Relaxed crystal structures

MgZn7Se8 (F-43m), relaxed in r2SCAN+rVV10:
{"group": "F-43m", "cell": {"a": 11.354}, "sites": [["Mg", "4a", 0, 0, 0], ["Zn", "4b", 0.5, 0.5, 0.5], ["Zn", "24g", 0, 0.25, 0.25], ["Se", "16e", 0.1281, 0.1281, 0.1281], ["Se", "16e", 0.6251, 0.6251, 0.6251]]}

NaZn3GaSe5 (P213), relaxed in r2SCAN+rVV10:
{"group": "P2_13", "cell": {"a": 9.666}, "sites": [["Na", "4a", 0.3847, 0.3847, 0.3847], ["Ga", "4a", 0.8225, 0.8225, 0.8225], ["Zn", "12b", 0.9645, 0.8866, 0.1918], ["Se", "4a", 0.0745, 0.0745, 0.0745], ["Se", "4a", 0.6785, 0.6785, 0.6785], ["Se", "12b", 0.1306, 0.2065, 0.4602]]}

CaZn4Se5 (P213), relaxed in r2SCAN+rVV10:
{"group": "P2_13", "cell": {"a": 9.711}, "sites": [["Ca", "4a", 0.3867, 0.3867, 0.3867], ["Zn", "4a", 0.8226, 0.8226, 0.8226], ["Zn", "12b", 0.9711, 0.8845, 0.1973], ["Se", "4a", 0.0712, 0.0712, 0.0712], ["Se", "4a", 0.6796, 0.6796, 0.6796], ["Se", "12b", 0.1346, 0.2092, 0.4553]]}

SrZn4Se5 (P213), relaxed in r2SCAN+rVV10:
{"group": "P2_13", "cell": {"a": 9.826}, "sites": [["Sr", "4a", 0.3911, 0.3911, 0.3911], ["Zn", "4a", 0.8223, 0.8223, 0.8223], ["Zn", "12b", 0.9712, 0.8828, 0.1962], ["Se", "4a", 0.0675, 0.0675, 0.0675], ["Se", "4a", 0.6793, 0.6793, 0.6793], ["Se", "12b", 0.1399, 0.2105, 0.4546]]}

SrZn4Se5 (P213), relaxed in r2SCAN:
{"group": "P2_13", "cell": {"a": 9.885}, "sites": [["Sr", "4a", 0.3926, 0.3926, 0.3926], ["Zn", "4a", 0.8214, 0.8214, 0.8214], ["Zn", "12b", 0.9708, 0.8827, 0.1959], ["Se", "4a", 0.0658, 0.0658, 0.0658], ["Se", "4a", 0.6787, 0.6787, 0.6787], ["Se", "12b", 0.1415, 0.2115, 0.455]]}

CuZn6AlSe8 (F-43m), relaxed in r2SCAN+rVV10:
{"group": "F-43m", "cell": {"a": 11.251}, "sites": [["Cu", "4a", 0, 0, 0], ["Al", "4b", 0.5, 0.5, 0.5], ["Zn", "24g", 0.0108, 0.25, 0.25], ["Se", "16e", 0.1215, 0.1215, 0.1215], ["Se", "16e", 0.6243, 0.6243, 0.6243]]}

NaZn3GaSe5 (P212121), relaxed in r2SCAN+rVV10:
{"group": "P2_12_12_1", "cell": {"a": 9.591, "b": 9.746, "c": 9.654}, "sites": [["Na", "4a", 0.3905, 0.3829, 0.3821], ["Zn", "4a", 0.8238, 0.8273, 0.8231], ["Ga", "4a", 0.9661, 0.8838, 0.1982], ["Zn", "4a", 0.1977, 0.9584, 0.8749], ["Zn", "4a", 0.8815, 0.1994, 0.9614], ["Se", "4a", 0.0684, 0.0652, 0.0661], ["Se", "4a", 0.68, 0.6778, 0.679], ["Se", "4a", 0.1283, 0.211, 0.4545], ["Se", "4a", 0.4597, 0.1283, 0.2015], ["Se", "4a", 0.2008, 0.4565, 0.1281]]}

NaZn3AlSe5 (P212121), relaxed in r2SCAN+rVV10:
{"group": "P2_12_12_1", "cell": {"a": 9.596, "b": 9.74, "c": 9.645}, "sites": [["Na", "4a", 0.3919, 0.3838, 0.3838], ["Zn", "4a", 0.8245, 0.8271, 0.8228], ["Al", "4a", 0.967, 0.8827, 0.1992], ["Zn", "4a", 0.1978, 0.9588, 0.8758], ["Zn", "4a", 0.8805, 0.1988, 0.9614], ["Se", "4a", 0.0661, 0.0634, 0.0666], ["Se", "4a", 0.6795, 0.6776, 0.6793], ["Se", "4a", 0.129, 0.2128, 0.4531], ["Se", "4a", 0.459, 0.1286, 0.2016], ["Se", "4a", 0.2001, 0.4562, 0.131]]}

SrCdZn3Se5 (P213), relaxed in r2SCAN+rVV10:
{"group": "P2_13", "cell": {"a": 9.962}, "sites": [["Sr", "4a", 0.3868, 0.3868, 0.3868], ["Cd", "4a", 0.823, 0.823, 0.823], ["Zn", "12b", 0.9705, 0.8836, 0.1992], ["Se", "4a", 0.0615, 0.0615, 0.0615], ["Se", "4a", 0.6723, 0.6723, 0.6723], ["Se", "12b", 0.1322, 0.2047, 0.4438]]}

ZnSe (P63mc), relaxed in r2SCAN+rVV10:
{"group": "P6_3mc", "cell": {"a": 3.985, "c": 13.055}, "sites": [["Zn", "2a", 0, 0, 0], ["Zn", "2b", "1/3", "2/3", 0.2499], ["Se", "2a", 0, 0, 0.1869], ["Se", "2b", "1/3", "2/3", 0.4373]]}
